Relaxed surfaces of GeI3 (Pnma)

Miller indices refer to the conventional cell with roughly a = 13.8 Å, b = 12.6 Å, c = 7.8 Å. A slab's termination, or an adsorbate's site, needn't be the most stable one. Unless it was free, the lattice is the bulk crystal's, which may come from another functional.

A (101) slab (16 Ge and 48 I atoms), relaxed in r2SCAN+rVV10:
64
Lattice="12.5016 0 0 0 15.8016 0 0 0 30.191" pbc="T T F"
I 9.376 14.336 7.131
I 7.307 5.366 9.071
I 11.445 5.366 9.071
Ge 9.376 15.438 9.39
I 7.282 0.979 9.748
I 11.47 0.979 9.748
I 1.042 8.897 9.84
I 5.209 8.897 9.84
I 3.125 0.956 9.921
I 9.376 8.851 9.999
Ge 9.376 6.33 10.128
I 3.125 12.44 10.488
Ge 3.125 9.939 10.791
I 7.297 12.299 10.812
I 11.456 12.299 10.812
Ge 9.376 13.69 11.099
Ge 3.125 2.064 12.196
I 1.053 3.457 12.506
I 5.197 3.457 12.506
Ge 9.376 5.766 12.508
I 9.376 3.262 12.727
Ge 3.125 9.434 13.186
I 9.376 14.859 13.341
I 3.125 6.921 13.387
I 7.285 6.779 13.475
I 11.468 6.779 13.475
I 1.031 14.743 13.499
I 5.22 14.743 13.499
Ge 3.125 0.282 13.868
I 9.376 10.463 14.056
I 1.041 10.417 14.201
I 5.21 10.417 14.201
I 7.292 1.418 15.99
I 11.461 1.418 15.99
I 3.125 1.373 16.135
Ge 9.376 11.554 16.323
I 1.034 5.057 16.716
I 5.217 5.057 16.716
I 7.282 12.895 16.692
I 11.47 12.895 16.692
I 9.376 4.915 16.804
I 3.125 12.779 16.85
Ge 9.376 2.402 17.005
I 3.125 8.573 17.464
Ge 3.125 6.07 17.683
I 7.304 8.379 17.685
I 11.448 8.379 17.685
Ge 9.376 9.772 17.995
Ge 3.125 13.947 19.092
Ge 9.376 1.897 19.4
I 1.046 15.339 19.379
I 5.205 15.339 19.379
I 9.376 15.198 19.703
Ge 3.125 5.506 20.063
I 3.125 2.985 20.192
I 9.376 10.88 20.27
I 7.293 2.939 20.351
I 11.46 2.939 20.351
I 1.031 10.857 20.443
I 5.22 10.857 20.443
Ge 3.125 12.199 20.801
I 1.056 6.47 21.12
I 5.195 6.47 21.12
I 3.125 13.301 23.06

A (210) slab (16 Ge and 48 I atoms), relaxed in r2SCAN+rVV10:
64
Lattice="7.9161 0 0 0 28.4989 0 0 0 25.2976" pbc="T T F"
I 1.776 4.217 7.139
I 2.943 11.333 7.119
I 2.182 18.467 7.139
I 1.015 25.583 7.119
I 7.135 13.162 8.107
I 4.74 27.412 8.107
I 5.929 6.03 8.153
I 5.945 20.279 8.153
I 0.997 0.74 9.096
I 1.827 7.863 9.148
I 2.961 14.99 9.096
I 2.131 22.113 9.148
Ge 2.167 5.379 9.343
Ge 3.361 12.517 9.304
Ge 1.791 19.628 9.343
Ge 0.597 26.767 9.304
Ge 5.7 12.163 9.914
Ge 6.175 26.412 9.914
Ge 4.503 5.021 9.966
Ge 7.371 19.271 9.966
I 6.056 9.685 10.093
I 5.818 23.934 10.093
I 4.896 2.547 10.172
I 6.978 16.797 10.172
I 0.733 4.386 11.157
I 1.985 11.509 11.165
I 3.225 18.636 11.157
I 1.973 25.758 11.165
I 6.055 13.362 12.1
I 5.819 27.612 12.1
I 4.872 6.204 12.159
I 7.002 20.453 12.159
I 0.914 8.046 13.139
I 3.044 22.295 13.139
I 2.097 0.887 13.198
I 1.861 15.136 13.198
I 5.943 2.741 14.133
I 4.691 9.863 14.14
I 5.931 16.99 14.133
I 7.183 24.113 14.14
I 0.938 11.702 15.126
I 3.02 25.951 15.126
I 2.098 4.564 15.205
I 1.86 18.814 15.205
Ge 0.545 9.228 15.332
Ge 3.413 23.478 15.332
Ge 1.741 2.087 15.384
Ge 2.217 16.336 15.384
Ge 7.319 1.732 15.994
Ge 6.125 8.871 15.955
Ge 4.555 15.982 15.994
Ge 5.749 23.12 15.955
I 5.785 6.386 16.15
I 6.089 20.636 16.15
I 4.955 13.509 16.202
I 6.919 27.759 16.202
I 1.971 8.219 17.144
I 1.987 22.469 17.144
I 3.177 1.087 17.191
I 0.781 15.337 17.191
I 6.901 2.916 18.178
I 5.734 10.032 18.158
I 4.973 17.166 18.178
I 6.14 24.281 18.158

A (100) slab (8 Ge and 24 I atoms), relaxed in r2SCAN+rVV10:
32
Lattice="7.9161 0 0 0 12.5016 0 0 0 28.0401" pbc="T T F"
I 6.015 3.125 7.144
I 2.243 1.051 7.162
I 2.243 5.199 7.162
Ge 1.843 3.125 8.536
Ge 7.413 3.125 9.23
I 7.027 1.046 10.589
I 3.271 3.125 10.606
I 7.027 5.205 10.589
I 2.984 7.297 10.577
I 7.161 9.376 10.582
I 2.984 11.455 10.577
Ge 3.375 9.376 11.935
Ge 5.711 9.376 12.642
I 5.911 3.125 13.983
I 6.078 7.281 13.986
I 6.078 11.471 13.986
I 1.838 1.031 14.055
I 1.838 5.22 14.055
I 2.005 9.376 14.057
Ge 2.205 3.125 15.398
Ge 4.541 3.125 16.105
I 4.645 9.376 17.434
I 4.932 1.046 17.463
I 0.756 3.125 17.458
I 4.932 5.204 17.463
I 0.889 7.297 17.451
I 0.889 11.456 17.451
Ge 0.503 9.376 18.81
Ge 6.073 9.376 19.504
I 5.673 7.302 20.878
I 1.901 9.376 20.896
I 5.673 11.45 20.878

A (111) slab (16 Ge and 48 I atoms), relaxed in r2SCAN+rVV10:
64
Lattice="14.7971 0 0 4.235 15.2236 0 0 0 28.5411" pbc="T T F"
I 12.667 14.002 7.064
I 12.084 5.815 8.229
I 10.753 1.781 8.742
I 3.283 1.75 8.751
Ge 14.185 14.629 8.969
I 16.118 13.026 9.16
I 9.817 9.044 9.51
I 17.289 9.034 9.505
I 15.716 4.901 10.05
Ge 11.368 7.196 10.218
I 8.178 4.789 10.484
Ge 2.509 3.084 10.74
I 14.097 0.693 11.017
I 6.714 0.756 10.974
Ge 12.921 14.421 11.056
I 12.181 12.023 11.235
I 4.746 12.014 11.328
I 13.362 8.112 11.448
Ge 4.011 9.598 11.432
I 5.993 8.055 11.487
Ge 10.159 5.704 11.732
I 4.481 3.965 12.036
Ge 1.293 1.603 12.256
I 11.772 3.897 12.4
I 14.485 15.018 12.942
I 7.087 14.994 12.994
I 8.369 11.149 13.177
I 15.589 10.937 13.346
Ge 2.742 9.354 13.509
I 1.959 6.971 13.689
I 9.411 7.047 13.721
I 15.377 3.027 14.217
I 7.89 2.85 14.324
I 18.091 14.053 14.821
I 10.746 14.129 14.852
Ge 9.963 11.746 15.032
I 11.913 10.163 15.195
I 4.336 9.951 15.364
I 5.618 6.106 15.547
I 13.017 6.082 15.599
I 11.495 1.979 16.141
Ge 7.177 4.273 16.285
I 3.989 1.911 16.506
Ge 13.108 0.172 16.809
Ge 8.694 11.502 17.11
I 6.712 13.045 17.055
I 14.14 12.988 17.093
I 7.959 9.086 17.213
I 15.321 9.077 17.307
I 9.17 5.183 17.524
Ge 14.581 6.679 17.485
I 1.756 5.12 17.567
Ge 5.96 2.793 17.802
I 15.089 1.087 18.057
Ge 16.134 13.904 18.323
I 7.551 0.976 18.491
I 10.213 12.066 19.036
I 17.685 12.056 19.031
I 11.384 8.074 19.381
Ge 13.317 6.471 19.572
I 5.187 4.126 19.79
I 12.514 4.095 19.799
I 11.183 0.061 20.312
I 14.835 7.098 21.477

A (201) slab (24 Ge and 72 I atoms), relaxed in r2SCAN+rVV10:
96
Lattice="12.5016 0 0 0 20.921 0 0 0 32.3746" pbc="T T F"
I 3.125 1.63 7.084
I 7.305 5.942 7.726
I 11.448 5.942 7.726
I 9.376 15.108 8.844
Ge 9.376 6.521 9.029
Ge 3.125 1.823 9.591
I 1.042 9.03 9.614
I 5.208 9.03 9.614
I 9.376 8.947 9.717
I 1.053 19.283 9.777
I 5.198 19.283 9.777
I 1.054 2.989 10.406
I 5.197 2.989 10.406
I 9.376 2.782 10.504
Ge 3.125 20.489 10.545
Ge 3.125 9.699 10.859
Ge 9.376 5.224 11.103
Ge 9.376 15.364 11.348
I 3.125 12.161 11.394
I 7.295 11.929 11.628
I 11.457 11.929 11.628
I 7.283 16.514 12.129
I 11.469 16.514 12.129
I 3.125 5.991 12.311
I 3.125 16.374 12.288
I 7.286 5.845 12.355
I 11.466 5.845 12.355
Ge 9.376 13.141 12.365
I 7.296 20.874 12.937
I 11.457 20.874 12.937
Ge 3.125 8.428 12.951
I 3.125 20.731 13.052
I 9.376 9.139 14.085
Ge 9.376 0.524 14.232
I 1.042 9.022 14.235
I 5.209 9.022 14.235
I 1.031 3.109 14.831
I 5.219 3.109 14.831
Ge 3.125 16.695 14.796
I 9.376 2.949 14.946
I 9.376 13.504 14.865
I 1.031 13.32 14.994
I 5.219 13.32 14.994
I 1.046 17.895 15.549
I 5.205 17.895 15.549
I 9.376 17.692 15.681
Ge 3.125 14.463 15.788
Ge 3.125 3.737 16.081
Ge 9.376 20.133 16.294
Ge 9.376 9.407 16.587
I 3.125 6.178 16.693
I 7.297 5.975 16.825
I 11.456 5.975 16.825
I 3.125 0 17.428
I 7.282 10.55 17.381
I 11.47 10.55 17.381
I 3.125 10.366 17.509
I 7.282 20.761 17.543
I 11.47 20.761 17.543
Ge 9.376 7.175 17.579
Ge 3.125 2.425 18.143
I 7.293 14.848 18.14
I 11.46 14.848 18.14
I 3.125 14.731 18.29
I 9.376 3.139 19.323
I 1.045 2.996 19.438
I 5.206 2.996 19.438
Ge 9.376 15.442 19.424
Ge 3.125 10.729 20.01
I 1.035 18.025 20.019
I 5.216 18.025 20.019
I 9.376 7.496 20.087
I 9.376 17.879 20.064
I 1.033 7.356 20.246
I 5.218 7.356 20.246
I 1.045 11.941 20.747
I 5.206 11.941 20.747
Ge 3.125 8.506 21.027
I 9.376 11.709 20.98
Ge 3.125 18.646 21.272
Ge 9.376 14.171 21.516
Ge 9.376 3.381 21.829
I 3.125 0.167 21.871
I 7.304 20.881 21.968
I 11.448 20.881 21.968
I 7.304 4.587 22.598
I 11.449 4.587 22.598
I 3.125 14.923 22.658
Ge 9.376 1.126 22.783
I 7.293 14.84 22.761
I 11.459 14.84 22.761
Ge 3.125 17.349 23.346
I 3.125 8.762 23.53
I 1.054 17.928 24.649
I 5.197 17.928 24.649
I 9.376 1.319 25.291

A (011) slab (16 Ge and 48 I atoms), relaxed in r2SCAN+rVV10:
64
Lattice="13.6758 0 0 0 14.7971 0 0 0 28.1335" pbc="T T F"
I 3.473 1.867 7.088
I 3.365 9.266 7.088
I 13.607 6.966 7.406
I 6.907 14.364 7.406
Ge 4.78 0.303 8.556
Ge 2.058 7.701 8.556
I 3.448 5.72 9.236
I 3.39 13.119 9.236
I 13.625 3.3 9.408
I 6.889 10.699 9.408
I 10.244 0.888 9.572
I 10.269 8.287 9.572
I 6.817 3.495 9.852
I 0.021 10.894 9.852
Ge 5.45 1.511 10.574
Ge 1.388 8.909 10.574
Ge 12.283 1.7 10.804
Ge 8.231 9.099 10.804
I 6.867 7.154 11.645
I 13.647 14.553 11.645
I 3.379 2.272 11.776
I 3.459 9.671 11.776
I 0.057 7.298 11.972
I 6.781 14.696 11.972
I 10.238 4.929 12.101
I 10.276 12.327 12.101
Ge 11.595 2.928 12.804
Ge 8.919 10.327 12.804
I 3.425 6.023 13.858
I 3.413 13.422 13.858
I 0.05 3.648 13.958
I 6.788 11.046 13.958
I 6.888 3.751 14.175
I 13.626 11.149 14.175
I 10.263 1.375 14.275
I 10.251 8.774 14.275
Ge 4.757 4.471 15.329
Ge 2.081 11.869 15.329
I 3.4 2.47 16.032
I 3.438 9.868 16.032
I 6.895 0.101 16.162
I 13.618 7.499 16.162
I 10.217 5.127 16.358
I 10.297 12.525 16.358
I 0.029 0.244 16.489
I 6.809 7.643 16.489
Ge 5.445 5.698 17.33
Ge 1.393 13.097 17.33
Ge 12.288 5.888 17.56
Ge 8.226 13.287 17.56
I 13.655 3.903 18.281
I 6.859 11.302 18.281
I 3.406 6.51 18.562
I 3.431 13.909 18.562
I 6.787 4.098 18.726
I 0.051 11.497 18.726
I 10.286 1.678 18.897
I 10.228 9.077 18.897
Ge 11.618 7.096 19.578
Ge 8.896 14.495 19.578
I 6.769 0.433 20.728
I 0.069 7.832 20.728
I 10.311 5.531 21.046
I 10.203 12.93 21.046

A (001) slab (16 Ge and 48 I atoms), relaxed in r2SCAN+rVV10:
64
Lattice="12.5016 0 0 0 13.6758 0 0 0 32.6534" pbc="T T F"
I 9.376 10.331 7.15
I 7.296 0.05 8.35
I 11.457 0.05 8.35
I 3.125 13.66 8.466
Ge 9.376 12.35 8.65
I 1.06 3.451 9.427
I 5.19 3.451 9.427
Ge 3.125 2.087 9.867
I 3.125 10.247 11.017
Ge 9.376 11.583 10.97
I 7.296 10.215 11.355
I 11.456 10.215 11.355
Ge 3.125 1.373 12.208
I 1.032 6.852 12.179
I 5.219 6.852 12.179
I 9.376 6.851 12.381
I 9.376 13.647 12.417
I 1.032 0.021 12.536
I 5.219 0.021 12.536
Ge 3.125 8.212 12.497
I 7.301 3.381 13.351
I 11.452 3.381 13.351
I 3.125 3.43 13.654
Ge 9.376 4.742 13.77
Ge 3.125 8.917 14.84
I 9.376 10.226 15.103
I 1.044 10.269 15.266
I 5.207 10.269 15.266
Ge 9.376 5.449 16.108
I 3.125 6.798 16.223
I 7.276 13.635 16.211
I 11.476 13.635 16.211
I 7.276 6.797 16.442
I 11.476 6.797 16.442
I 3.125 13.636 16.431
Ge 9.376 12.287 16.545
I 1.044 3.431 17.387
I 5.207 3.431 17.387
I 9.376 3.388 17.551
Ge 3.125 2.079 17.813
Ge 9.376 11.58 18.883
I 3.125 10.268 19
I 7.301 10.219 19.303
I 11.452 10.219 19.303
I 1.032 6.859 20.118
I 5.219 6.859 20.118
Ge 3.125 1.374 20.156
I 9.376 6.809 20.236
I 9.376 0.013 20.272
Ge 3.125 8.211 20.445
I 1.032 0.014 20.475
I 5.219 0.014 20.475
I 7.296 3.377 21.298
I 11.456 3.377 21.298
I 3.125 3.41 21.636
Ge 9.376 4.745 21.683
Ge 3.125 8.924 22.786
I 1.06 10.289 23.227
I 5.19 10.289 23.227
Ge 9.376 5.512 24.004
I 3.125 6.822 24.188
I 7.296 6.888 24.304
I 11.457 6.888 24.304
I 9.376 3.493 25.504

A (211) slab (24 Ge and 72 I atoms), relaxed in r2SCAN+rVV10:
96
Lattice="14.7971 0 0 -6.3272 19.1298 0 0 0 33.3896" pbc="T T F"
I 7.908 4.716 7.086
I 8.447 12.833 8.531
I 3.924 2.953 8.82
I -1.784 7.327 9.296
Ge 7.136 5.309 9.403
I 5.56 7.269 9.354
I -2.9 11.248 10.211
Ge 5.896 3.406 10.318
I 7.437 1.418 10.393
Ge 9.952 12.813 10.546
I 1.728 5.747 10.837
I 9.085 5.76 10.924
I -4.055 15.138 11.105
I 3.312 15.184 11.103
Ge -0.237 7.248 11.278
I 7.948 9.602 11.845
I 0.512 9.568 11.939
I -2.701 19.056 11.919
Ge 8.686 11.931 12.448
I 5.143 4.037 12.633
I 12.538 4.04 12.621
I -0.686 13.382 12.875
I 6.714 13.434 12.871
Ge -1.486 6.367 13.186
I 4.111 8.116 13.435
Ge 2.526 15.728 13.433
I 0.931 17.666 13.404
I 11.347 7.895 13.55
I 8.169 17.422 13.699
I 1.374 2.621 14.138
I 8.784 2.608 14.115
Ge 2.905 0.63 14.235
I 10.246 11.893 14.429
Ge 1.303 13.824 14.353
I 2.856 11.845 14.451
I 7.656 6.546 15.026
I 4.49 16.112 14.96
I 0.101 6.332 15.139
I -3.049 15.935 15.242
Ge -4.647 17.873 15.184
Ge 5.71 8.104 15.38
I 12.306 1.045 15.677
I 4.895 1.064 15.716
I -0.922 10.403 15.892
I 6.5 10.428 15.932
Ge 10.333 2.547 16.097
I 3.721 4.901 16.644
I 11.076 4.876 16.746
I 7.886 14.371 16.722
I 0.584 14.535 16.668
Ge 4.464 7.23 17.293
I -5.405 18.504 17.498
I 1.97 18.479 17.458
I 2.491 8.732 17.712
I 9.902 8.713 17.674
Ge 9.087 1.673 18.01
I -3.279 12.972 18.147
Ge -1.68 11.033 18.205
I -0.101 3.444 18.251
I 7.141 3.231 18.363
I 3.98 12.794 18.43
I 5.614 17.061 18.938
Ge 7.167 15.083 19.037
I -1.776 17.013 18.96
Ge -2.905 9.146 19.155
I -1.374 7.156 19.251
I 6.014 7.169 19.275
I 0.301 11.484 19.69
I 3.45 1.882 19.839
I 10.687 1.661 19.955
I 7.539 11.241 19.986
Ge 5.944 13.179 19.957
Ge 1.486 3.41 20.204
I 1.756 15.473 20.518
I 9.156 15.525 20.514
I 2.26 5.737 20.768
I 9.654 5.74 20.757
Ge -0.216 16.975 20.941
I 6.849 0.175 21.545
I 14.285 0.209 21.451
I 11.171 9.851 21.471
Ge 0.237 2.529 22.111
I 5.158 13.723 22.286
I -2.272 13.769 22.285
I 5.713 4.017 22.466
I 13.069 4.03 22.552
Ge -1.483 16.093 22.844
I 7.36 8.358 22.997
Ge 8.901 6.371 23.072
I -3.427 17.659 23.179
I 9.237 2.508 24.035
Ge 7.661 4.468 23.987
I 1.784 2.45 24.094
I 10.873 6.824 24.57
I 0.023 16.073 24.859
I 6.889 5.06 26.303

A (010) slab (8 Ge and 24 I atoms), relaxed in r2SCAN+rVV10:
32
Lattice="7.9161 0 0 0 13.6758 0 0 0 24.7229" pbc="T T F"
I 0.945 3.343 7.1
I 3.014 10.181 7.1
I 5.603 0.019 7.155
I 6.271 6.857 7.155
Ge 6.047 1.384 9.217
Ge 0.488 2.034 9.202
Ge 5.827 8.222 9.217
Ge 3.47 8.872 9.202
I 4.643 3.465 9.259
I 2.111 6.749 9.264
I 7.231 10.303 9.259
I 1.848 13.587 9.264
I 5.744 0.053 11.332
I 0.892 3.423 11.266
I 6.13 6.89 11.332
I 3.066 10.261 11.266
I 1.786 6.785 13.391
I 2.172 13.623 13.391
I 4.85 3.415 13.457
I 7.024 10.253 13.457
I 6.069 0.089 15.458
I 0.685 3.373 15.464
Ge 4.446 4.804 15.521
Ge 2.089 5.454 15.506
I 5.806 6.926 15.458
I 3.273 10.211 15.464
Ge 7.429 11.641 15.521
Ge 1.869 12.292 15.506
I 4.903 3.495 17.623
I 1.645 6.819 17.568
I 6.972 10.333 17.623
I 2.313 13.657 17.568

A (110) slab (16 Ge and 48 I atoms), relaxed in r2SCAN+rVV10:
64
Lattice="7.9161 0 0 0 18.5288 0 0 0 35.8251" pbc="T T F"
I 0.964 17.493 7.124
I 4.68 0.449 8.645
I 1.781 5.762 9.442
I 5.668 15.034 9.416
Ge 0.537 17.929 9.563
Ge 6.105 17.433 10.022
I 0.935 1.811 10.162
I 5.936 7.166 10.989
I 1.885 16.382 11.028
I 4.899 3.217 11.766
I 3.013 12.481 11.764
Ge 2.173 6.158 11.901
Ge 4.51 5.624 12.377
I 1.838 8.574 12.513
I 5.762 17.86 12.48
I 0.735 4.637 13.299
I 7.205 13.911 13.281
I 6.119 9.972 14.038
I 2.144 0.678 14.072
Ge 3.437 12.897 14.216
Ge 5.78 12.376 14.671
I 4.88 6.028 14.835
I 3.021 15.306 14.817
I 6.001 2.138 15.57
I 2.049 11.345 15.645
I 0.942 7.446 16.372
I 6.973 16.702 16.375
Ge 1.803 1.096 16.529
Ge 7.379 0.578 17.001
I 6.108 12.803 17.13
I 2.145 3.506 17.166
I 4.667 8.858 17.905
I 3.249 18.106 17.92
I 5.771 4.929 18.659
I 1.809 14.16 18.695
Ge 0.537 7.857 18.824
Ge 6.113 7.339 19.296
I 6.974 0.989 19.453
I 0.943 10.262 19.45
I 5.867 15.619 20.18
I 1.915 6.297 20.256
I 3.036 2.407 20.99
I 4.895 11.658 21.009
Ge 2.136 14.588 21.155
Ge 4.479 14.067 21.609
I 5.772 7.757 21.753
I 1.797 16.992 21.787
I 7.181 3.798 22.526
I 0.711 13.053 22.544
I 2.154 9.104 23.345
I 6.078 18.389 23.312
Ge 3.406 2.811 23.448
Ge 5.743 2.277 23.924
I 3.017 5.218 24.059
I 4.903 14.482 24.061
I 1.98 1.269 24.837
I 6.031 10.581 24.797
I 6.981 6.624 25.663
Ge 1.811 9.53 25.803
Ge 7.379 9.034 26.262
I 6.135 2.673 26.383
I 2.248 11.929 26.409
I 3.237 7.986 27.181
I 6.952 9.47 28.701

A (230) slab (24 Ge and 72 I atoms), relaxed in r2SCAN+rVV10:
96
Lattice="7.9161 0 0 0 48.0458 0 0 0 26.7463" pbc="T T F"
I 1.019 0.187 7.111
I 2.042 12.128 7.128
I 2.939 24.209 7.111
I 1.916 36.151 7.128
I 4.727 1.401 8.894
I 6.795 9.238 8.926
I 5.778 13.254 8.908
I 6.189 21.398 8.867
I 7.147 25.424 8.894
I 5.079 33.261 8.926
I 6.096 37.277 8.908
I 5.685 45.421 8.867
Ge 0.575 0.165 9.586
Ge 1.638 12.086 9.61
Ge 3.383 24.188 9.586
Ge 2.32 36.109 9.61
Ge 5.735 23.625 9.937
Ge 6.139 47.648 9.937
Ge 7.213 11.486 9.979
Ge 4.661 35.509 9.979
I 0.959 2.426 10.617
I 1.936 14.36 10.646
I 0.806 18.371 10.641
I 2.999 26.449 10.617
I 2.022 38.382 10.646
I 3.152 42.394 10.641
I 2.03 22.403 10.746
I 1.928 46.426 10.746
I 1.569 6.363 10.824
I 3.053 10.356 10.759
I 2.39 30.386 10.824
I 0.905 34.379 10.759
I 5.58 15.519 12.341
I 6.295 39.542 12.341
I 4.533 19.546 12.376
I 6.077 23.574 12.432
I 7.341 43.569 12.376
I 5.798 47.597 12.432
I 5.679 7.528 12.521
I 6.839 11.429 12.469
I 6.195 31.55 12.521
I 5.035 35.452 12.469
I 4.776 3.463 12.568
I 7.098 27.486 12.568
Ge 0.373 18.32 13.127
Ge 3.585 42.343 13.127
Ge 1.974 6.272 13.311
Ge 1.984 30.295 13.311
Ge 5.932 17.751 13.435
Ge 5.942 41.774 13.435
Ge 4.331 5.702 13.62
Ge 7.543 29.725 13.62
I 1.721 16.495 14.225
I 0.818 20.56 14.178
I 2.237 40.518 14.225
I 3.14 44.583 14.178
I 2.118 0.448 14.315
I 2.881 12.594 14.278
I 1.84 24.471 14.315
I 1.077 36.617 14.278
I 0.575 4.477 14.37
I 1.622 8.503 14.406
I 3.383 28.5 14.37
I 2.336 32.526 14.406
I 5.527 17.66 15.922
I 6.348 41.683 15.922
I 5.988 1.62 16.001
I 7.011 13.666 15.987
I 5.886 25.643 16.001
I 4.863 37.689 15.987
I 4.764 5.652 16.105
I 5.895 9.663 16.1
I 4.918 21.597 16.129
I 7.11 29.674 16.105
I 5.98 33.686 16.1
I 6.957 45.62 16.129
Ge 1.777 0.398 16.809
Ge 3.255 12.536 16.767
Ge 2.181 24.421 16.809
Ge 0.703 36.559 16.767
Ge 5.596 11.937 17.137
Ge 6.278 35.96 17.137
Ge 4.533 23.858 17.161
Ge 7.341 47.881 17.161
I 1.82 10.768 17.839
I 2.837 14.785 17.82
I 2.138 34.791 17.839
I 1.121 38.808 17.82
I 2.231 2.625 17.879
I 0.769 22.622 17.852
I 1.727 26.648 17.879
I 3.189 46.645 17.852
I 6 11.895 19.618
I 4.977 23.836 19.636
I 5.874 35.918 19.618
I 6.897 47.859 19.636

A (120) slab (16 Ge and 48 I atoms), relaxed in r2SCAN+rVV10:
64
Lattice="7.9161 0 0 0 30.0732 0 0 0 29.4498" pbc="T T F"
I 2.904 7.061 7.089
I 6.157 4.078 8.552
I 1.826 19.086 8.551
I 7.114 8.08 8.998
Ge 3.345 6.785 9.549
Ge 5.696 6.184 9.842
I 4.993 15.985 9.948
I 0.877 0.874 9.974
I 1.998 4.888 10.52
I 6.005 19.972 10.456
I 2.963 8.926 10.811
Ge 2.231 18.708 11.004
Ge 4.576 18.075 11.288
I 2.318 12.841 11.45
I 5.56 27.945 11.383
I 4.582 1.869 11.887
I 0.823 16.831 11.902
I 6.027 5.871 12.319
I 1.921 20.816 12.341
Ge 0.428 0.554 12.43
Ge 5.99 30.034 12.711
I 7.006 9.773 12.828
I 3.064 24.775 12.848
I 6.117 13.818 13.275
I 1.799 28.725 13.364
I 0.828 2.675 13.729
I 4.959 17.691 13.747
Ge 1.902 12.463 13.909
Ge 7.458 11.868 14.142
I 6.212 21.743 14.19
I 1.717 6.603 14.264
I 7.252 25.736 14.69
I 3.294 10.557 14.76
I 5.675 29.689 15.185
I 2.254 14.549 15.26
Ge 3.5 24.424 15.308
Ge 5.86 23.829 15.541
I 4.786 3.544 15.721
I 1 18.601 15.703
I 5.757 7.567 16.086
I 2.159 22.474 16.175
I 7.022 11.518 16.602
I 3.048 26.519 16.621
Ge 2.032 6.258 16.739
Ge 4.386 5.665 17.019
I 2.069 0.348 17.131
I 5.879 15.476 17.108
I 4.781 19.462 17.548
I 0.623 4.35 17.563
I 6.276 23.452 18
I 1.602 8.347 18.067
Ge 0.618 18.217 18.162
Ge 6.189 17.585 18.446
I 6.921 27.366 18.639
I 5.956 1.331 18.929
I 2.047 16.32 18.994
I 4.835 5.345 19.476
I 1.035 20.307 19.502
Ge 1.738 0.035 19.608
Ge 7.304 29.508 19.901
I 3.156 28.213 20.452
I 2.199 2.141 20.898
I 5.784 17.206 20.899
I 6.862 29.231 22.361

A (021) slab (24 Ge and 72 I atoms), relaxed in r2SCAN+rVV10:
96
Lattice="13.6758 0 0 0 20.173 0 0 0 33.4359" pbc="T T F"
I 3.567 19.628 6.981
I 6.936 17.552 8.165
I 0.02 1.324 8.73
Ge 4.801 18.659 8.945
I 6.841 1.928 9.163
I 3.337 12.63 9.493
I 10.236 19.478 9.762
I 3.357 17.03 10.207
Ge 5.453 0.29 10.466
Ge 12.294 0.463 10.627
I 13.601 10.545 10.59
I 10.329 4.004 10.682
I 6.875 14.734 11.224
I 3.38 1.375 11.377
Ge 2.056 11.631 11.41
I 0.022 15.071 11.574
I 3.456 5.632 12.049
Ge 11.632 2.341 12.051
I 13.618 19.122 12.144
I 10.261 12.522 12.181
I 6.766 19.355 12.305
I 3.465 9.989 12.689
I 0.072 3.38 12.948
Ge 1.391 13.441 12.915
I 6.904 3.563 13.141
Ge 8.219 13.693 13.074
I 10.258 17.168 13.216
I 13.622 7.757 13.69
I 3.46 14.564 13.793
I 10.235 1.392 13.922
Ge 4.776 4.648 13.953
I 6.803 8.098 14.057
I 6.861 12.138 14.518
I 3.402 18.788 14.508
Ge 8.907 15.517 14.551
I 10.22 5.589 14.699
I 0.063 12.385 14.77
I 3.397 3.04 15.314
Ge 5.435 6.485 15.422
I 6.777 16.58 15.402
Ge 12.289 6.732 15.557
I 13.616 16.74 15.569
I 10.248 10.206 15.683
I 6.907 0.759 16.147
I 3.364 7.611 16.291
I 0.037 1.048 16.439
Ge 2.066 17.82 16.413
I 10.245 14.545 16.451
I 13.639 5.165 16.996
Ge 11.61 8.566 17.023
I 3.43 11.841 16.984
I 10.312 18.775 17.145
I 6.769 5.454 17.289
I 3.428 16.18 17.753
I 0.059 9.646 17.867
Ge 1.387 19.654 17.879
I 6.899 9.806 18.034
Ge 8.241 19.9 18.014
I 10.278 3.173 18.122
I 3.456 0.624 18.737
I 13.613 14.001 18.666
I 10.274 7.598 18.927
Ge 4.769 10.869 18.885
I 6.814 14.248 18.918
I 6.873 18.287 19.379
Ge 8.899 1.565 19.483
I 3.441 4.821 19.514
I 10.216 11.822 19.643
I 0.054 18.629 19.746
I 3.418 9.218 20.22
I 6.772 2.65 20.295
Ge 5.456 12.693 20.362
I 13.603 2.833 20.488
Ge 12.285 12.945 20.521
I 10.21 16.397 20.747
I 6.91 7.031 21.131
I 0.058 7.264 21.292
I 3.415 13.863 21.255
I 10.22 0.581 21.386
Ge 2.044 3.871 21.385
I 13.654 11.315 21.862
Ge 11.62 14.755 22.026
I 10.295 4.837 22.059
I 6.8 11.652 22.212
I 3.347 2.209 22.754
Ge 1.381 5.75 22.809
I 0.074 15.841 22.846
Ge 8.222 5.923 22.969
I 10.319 9.355 23.229
I 3.44 6.908 23.674
I 10.339 13.756 23.943
I 6.835 4.285 24.273
Ge 8.875 7.727 24.49
I 13.656 4.888 24.706
I 6.74 8.834 25.271
I 10.109 6.758 26.455
